Relaxed structures: amorphous Co45Fe28B22Sc5

A learned potential made each cell by melting and quenching, and DFT then relaxed it at 0 K.

A cell of the glass, with its volume free (22 B, 45 Co, 28 Fe and 5 Sc atoms), relaxed in r2SCAN:
100
Lattice="10.1362 0 0 0 10.1362 0 0 0 10.1362" pbc="T T T"
Fe 2.468 3.122 0.041
Co 6.009 8.299 0.117
B 3.844 1.212 0.339
Fe 3.326 6.933 0.435
Co 5.894 0.823 0.51
B 5.381 6.357 0.738
Co 3.968 9.391 0.728
Co 6.437 3.387 0.805
B 8.42 4.063 0.875
Sc 8.535 9.995 0.954
Co 0.62 7.945 1.231
B 8.129 2.373 1.329
Co 10.128 2.931 1.298
Fe 1.51 5.324 1.345
Sc 1.545 0.704 1.423
Co 4.282 2.775 1.514
Fe 9.27 5.955 1.588
Co 7.57 7.558 1.809
Fe 4.077 5.006 2.188
Co 6.099 9.298 2.293
Co 2.16 3.297 2.429
Fe 6.591 5.475 2.389
B 2.676 6.663 2.438
Fe 4.866 7.37 2.368
Co 6.826 1.411 2.53
Co 2.696 8.657 2.545
Fe 4.406 0.743 2.629
Co 8.057 3.716 2.874
Fe 9.182 1.555 3.035
B 9.171 7.891 3.021
Fe 0.226 4.345 3.294
Fe 5.706 3.289 3.359
Co 0.765 6.894 3.401
Co 0.444 9.421 3.507
Co 8.127 9.586 3.634
B 3.582 7.03 3.926
Co 2.369 5.344 4.042
Co 8.687 5.897 3.998
Co 1.044 1.926 4.064
B 6.201 10.096 4.134
Fe 2.72 0.411 4.209
Fe 3.524 2.971 4.217
Co 4.472 8.929 4.291
Sc 6.665 7.49 4.54
Co 4.769 5.224 4.663
Co 7.178 1.941 4.777
B 1.598 3.638 4.878
Co 2.103 8.16 4.942
Fe 9.047 3.236 5.1
Co 6.968 4.599 5.07
Co 9.422 0.795 5.194
Co 4.95 1.084 5.195
Fe 9.6 7.935 5.407
B 5.272 3.155 5.452
Fe 0.174 5.059 5.73
Co 1.226 0.064 5.869
Fe 7.439 9.971 5.943
B 8.148 6.07 6.044
Fe 3.996 7.083 6.035
Co 2.886 4.513 6.218
Co 0.758 2.584 6.448
Co 3.517 9.586 6.448
Fe 1.535 6.678 6.697
Co 5.629 8.885 6.67
Sc 3.152 1.998 6.946
Co 6.112 6.328 6.942
Fe 6.282 2.128 7.027
Co 8.683 1.829 7.14
Fe 5.107 4.299 7.228
Co 7.934 7.773 7.237
Fe 7.729 4.209 7.259
Co 9.44 9.583 7.268
Co 1.696 8.784 7.594
B 9.681 3.697 7.676
Fe 9.393 5.896 7.747
B 0.856 0.699 7.782
B 10.03 7.82 7.849
Co 1.423 4.491 8.005
Co 3.471 6.04 8.081
B 6.193 7.914 8.314
B 3.352 4.027 8.444
Fe 4.969 0.164 8.537
Co 3.769 8.321 8.55
Fe 7.363 9.956 8.498
B 9.29 0.779 8.779
B 6.308 3.51 8.837
B 6.45 1.701 9.008
Fe 0.557 2.257 9.038
Co 2.597 0.531 9.079
Co 4.584 2.49 9.112
B 5.109 6.735 9.123
Fe 8.234 2.666 9.33
Fe 1.211 6.883 9.279
Co 0.437 9.503 9.425
Sc 7.316 5.727 9.531
Co 8.87 7.827 9.567
Co 9.996 4.572 9.744
B 2.521 5.136 9.661
Co 4.711 4.807 9.823
B 2.207 8.742 10.034

A cell of the glass, with its volume free (22 B, 45 Co, 28 Fe and 5 Sc atoms), relaxed in r2SCAN:
100
Lattice="10.1407 0 0 0 10.1407 0 0 0 10.1407" pbc="T T T"
Fe 5.686 2.99 0.148
Co 0.676 9.785 0.192
Fe 3.253 2.572 0.407
Fe 9.052 3.095 0.432
Co 5.437 5.397 0.358
Fe 2.953 8.932 0.509
Sc 5.472 0.188 0.598
Fe 0.848 7.25 0.565
Co 5.463 7.713 0.634
Co 1.006 2.136 0.735
Fe 1.449 4.838 1.051
Co 8.18 9.958 1.102
Co 7.578 4.711 1.33
Fe 8.056 7.152 1.318
B 9.688 8.603 1.478
Co 3.709 4.538 1.641
B 5.697 4.124 2.01
B 6.768 8.592 2.026
Fe 2.794 0.637 2.091
Fe 7.27 2.351 2.093
Sc 3.082 7.052 2.423
Sc 9.825 1.033 2.517
Co 4.832 2.303 2.467
Co 9.835 3.929 2.533
Co 5.738 6.115 2.623
Fe 0.008 6.504 2.617
Co 1.183 8.978 2.63
Co 2.178 2.895 2.732
Co 6.634 0.21 3.014
Co 8.66 8.741 3.223
B 4.608 0.443 3.309
Co 8.108 5.701 3.397
Fe 5.155 8.437 3.417
B 7.09 7.48 3.478
Fe 1.778 5.079 3.579
Co 6.491 3.956 3.813
Co 4.125 4.432 3.91
B 1.728 0.853 3.973
Fe 2.956 9.333 4.171
Co 8.586 2.924 4.326
Fe 3.528 1.983 4.485
Co 1.078 7.418 4.535
Co 8.257 0.651 4.647
Co 6.188 1.785 4.667
Fe 0.787 2.54 4.654
Co 10.009 5.106 4.91
Fe 3.361 6.564 5.01
Fe 0.297 9.604 4.981
Co 8.591 7.219 5.111
B 8.073 4.698 5.172
Fe 6.855 8.869 5.158
B 5.124 3.39 5.329
Sc 6.03 6.093 5.304
Fe 4.853 0.006 5.364
Co 2.365 4.018 5.597
B 1.512 5.899 5.754
Fe 2.171 0.975 6.235
B 9.295 3.637 6.16
Co 9.729 1.456 6.326
Co 4.645 8.077 6.299
Co 6.889 3.634 6.352
Fe 2.342 8.578 6.435
Co 8.587 9.371 6.635
Co 4.808 1.919 6.751
Fe 0 7.248 6.849
Co 7.351 1.368 6.9
B 0.789 2.925 6.925
Co 4.491 4.468 6.864
Co 8.455 5.433 7.096
B 3.805 9.998 7.198
Co 0.664 4.934 7.292
Co 7.105 7.536 7.254
Fe 2.803 6.224 7.397
Co 0.482 9.62 7.531
Fe 2.727 2.948 7.645
B 6.521 5.27 7.597
Fe 5.983 9.797 7.671
B 9.035 0.905 8.134
Co 9.149 3.052 8.064
Fe 5.022 6.508 8.278
Co 1.001 1.462 8.535
B 5.851 1.671 8.521
B 4.57 2.896 8.546
B 2.312 9.862 8.489
Co 4.024 8.552 8.623
B 5.412 4.439 8.667
Co 1.542 7.901 8.669
Co 3.861 0.994 8.808
Co 7.417 4.113 9.038
B 6.075 8.203 8.952
B 1.499 5.797 9.123
Co 1.055 3.754 9.194
Co 3.411 4.552 9.233
Sc 8.662 8.657 9.163
Co 7.574 1.452 9.431
Co 7.237 6.431 9.373
Fe 9.449 5.536 9.601
B 9.451 1.011 9.929
Fe 3.24 6.645 10.019
B 2.353 0.727 10.086

A cell of the glass, with its volume free (22 B, 45 Co, 28 Fe and 5 Sc atoms), relaxed in r2SCAN:
100
Lattice="10.148 0 0 0 10.148 0 0 0 10.148" pbc="T T T"
Co 9.884 3.187 0.271
Co 8.932 5.697 0.408
Co 6.766 4.483 0.507
Fe 2.794 5.619 0.587
Fe 0.698 7.352 0.609
Fe 3.137 8.073 0.607
Fe 1.424 9.752 0.808
Co 7.228 7.262 0.858
B 5.653 2.414 1.015
Fe 3.788 1.324 1.128
Co 2.161 3.294 1.106
Fe 5.303 9.017 1.052
Co 7.564 1.957 1.208
Fe 9.754 1.031 1.426
Fe 0.573 4.94 1.662
Fe 5.179 6.65 1.666
Co 7.8 9.587 1.728
B 1.753 1.37 1.78
B 9.786 9.072 1.855
Sc 4.432 4.047 2.178
Fe 8.688 3.671 2.365
Co 9.198 7.216 2.409
B 2.783 0.015 2.477
Co 7.364 5.594 2.535
B 3.442 6.288 2.694
Co 1.528 6.687 2.732
Co 6.529 3.166 2.927
Fe 0.67 2.763 2.957
Fe 3.948 8.348 2.997
Sc 5.508 0.695 3.135
Co 1.165 8.91 3.148
Fe 6.646 8.172 3.251
Fe 8.361 1.375 3.54
Fe 2.845 1.878 3.479
Co 2.416 4.555 3.595
Co 9.98 4.992 3.917
Co 8.985 9.223 4.037
Sc 5.27 5.959 4.349
B 9.372 3.058 4.491
Co 8.066 6.637 4.492
Fe 0.432 0.948 4.556
Co 2.775 9.799 4.581
Co 7.679 4.252 4.701
Co 2.794 7.124 4.689
Co 0.196 7.245 4.717
Co 4.872 3.464 4.856
B 1.376 5.683 4.976
B 3.04 3.014 5.095
Fe 6.74 2.128 5.217
Co 4.848 8.813 5.285
B 6.682 7.823 5.423
Co 4.537 1.139 5.517
B 2.355 1.44 5.546
Co 7.007 9.959 5.477
Fe 1.084 3.267 5.597
Fe 2.959 4.879 5.932
B 9.231 10.027 5.988
Co 0.9 8.912 6.071
Co 8.888 1.943 6.23
B 6.246 3.968 6.239
Co 8.538 8.108 6.326
B 2.973 8.31 6.271
Sc 9.608 5.417 6.549
Co 6.799 5.952 6.465
B 4.821 4.851 6.608
Co 4.416 6.8 6.632
Fe 0.824 0.963 7.028
Co 1.879 6.745 7.035
Co 2.966 10.132 7.015
Co 7.906 3.843 7.295
Co 6.291 8.058 7.403
Fe 6.238 2.07 7.532
Sc 3.472 2.598 7.453
B 1.741 4.482 7.499
Co 5.237 10.101 7.534
B 9.687 9.289 7.685
Fe 7.814 0.182 7.789
Fe 0.253 3.119 8.034
Co 5.814 4.453 8.307
Co 10.079 7.35 8.333
B 8.244 8.195 8.264
Co 3.411 5.358 8.419
Co 3.743 8.109 8.399
Co 7.72 6.217 8.62
Co 1.492 9.095 8.642
B 8.938 4.398 8.942
Co 9.845 0.854 9.077
Co 8.07 2.382 9.062
Fe 0.766 5.335 9.146
B 2.045 7.058 9.088
B 2.169 3.781 9.17
Co 3.681 0.088 9.36
Fe 5.364 6.565 9.385
B 6.161 2.914 9.523
Co 6.773 8.901 9.462
Fe 1.85 1.607 9.576
Co 5.913 0.948 9.77
Fe 4.182 3.326 9.84
B 7.928 0.464 10.04
Fe 9.204 8.947 9.991

A cell of the glass, with its volume free (22 B, 45 Co, 28 Fe and 5 Sc atoms), relaxed in r2SCAN:
100
Lattice="10.1215 0 0 0 10.1215 0 0 0 10.1215" pbc="T T T"
Fe 8.578 6.407 0.048
Co 3.675 2.855 0.201
Co 6.623 9.563 0.232
B 8.368 0.549 0.345
Co 2.267 5.196 0.54
Fe 1.831 9.269 0.761
Co 0.99 7.091 0.996
Co 9.148 8.847 0.953
Fe 5.126 1.165 1.165
Co 0.235 0.95 1.302
B 2.382 1.221 1.303
Co 10.106 4.79 1.427
Fe 3.615 7.088 1.351
Co 5.745 5.949 1.53
B 5.517 8.203 1.464
Fe 7.318 1.84 1.741
Fe 1.608 3.071 1.665
Fe 7.783 4.594 1.761
Co 7.386 7.496 1.93
Co 3.719 4.54 2.112
Fe 5.7 3.448 2.157
B 8.663 0.32 2.263
Co 6.67 9.675 2.512
Co 9.295 2.663 2.637
Co 9.505 6.905 2.569
Fe 3.706 2.204 2.774
Co 0.592 9.17 2.789
Sc 3.751 9.698 2.862
Fe 1.588 5.53 3.019
B 8.673 8.84 3.171
Fe 2.226 7.716 3.304
B 0.705 3.696 3.404
Fe 1.495 1.479 3.528
Co 5.53 7.817 3.622
B 7.761 1.279 3.654
Co 3.956 6.083 3.718
Fe 6.494 5.558 3.803
Fe 9.151 4.984 3.901
Co 5.714 1.305 3.997
Co 9.497 0.504 4.146
Co 7.381 3.342 4.158
Co 4.947 3.741 4.292
Fe 2.71 3.753 4.316
Co 7.972 7.323 4.361
Co 7.278 9.556 4.697
B 0.929 4.586 4.912
B 5.221 9.569 4.931
Co 9.811 2.881 4.982
Co 1.731 9.673 5.026
Sc 0.343 7.072 5.07
Co 3.729 7.95 5.234
Co 3.616 1.562 5.299
B 0.499 1.239 5.597
Co 7.836 1.555 5.728
B 5.812 2.45 5.651
Co 5.008 5.878 5.782
B 6.207 4.176 5.858
Co 7.733 5.412 5.913
Fe 2.514 5.648 6.148
B 8.38 3.513 6.296
Fe 1.726 2.934 6.36
Co 5.854 0.591 6.499
Sc 6.494 7.906 6.47
Sc 9.349 9.442 6.526
Co 4.341 3.65 6.614
Fe 0.064 4.713 6.724
Fe 3.877 9.654 6.763
Co 1.961 8.106 6.891
Co 1.541 0.6 7.137
Co 9.585 2.093 7.352
B 0.948 6.453 7.478
Fe 8.906 6.747 7.5
B 4.043 5.421 7.643
Fe 6.713 2.739 7.665
Co 3.417 1.848 7.841
Co 4.395 7.446 7.815
Fe 6.112 5.25 7.889
Fe 7.618 0.542 8.217
Co 8.284 4.529 8.224
B 0.602 3.453 8.308
Fe 2.545 4.176 8.36
B 5.786 9.235 8.422
B 4.644 3.537 8.577
Co 2.55 9.488 8.717
Co 8.081 8.477 8.846
Co 5.155 0.977 8.927
Fe 2.532 6.855 9.001
Fe 0.367 7.999 8.962
Fe 9.992 0.198 9.103
Co 0.352 5.434 9.123
Co 1.566 1.843 9.424
Fe 6.142 7.229 9.546
Co 4.458 5.287 9.73
B 6.93 1.486 9.883
Co 6.165 3.37 9.942
B 1.145 3.761 9.922
B 6.909 5.206 9.885
Sc 9.009 2.862 9.954
Co 4.343 8.921 10.018
B 3.372 0.678 10.079
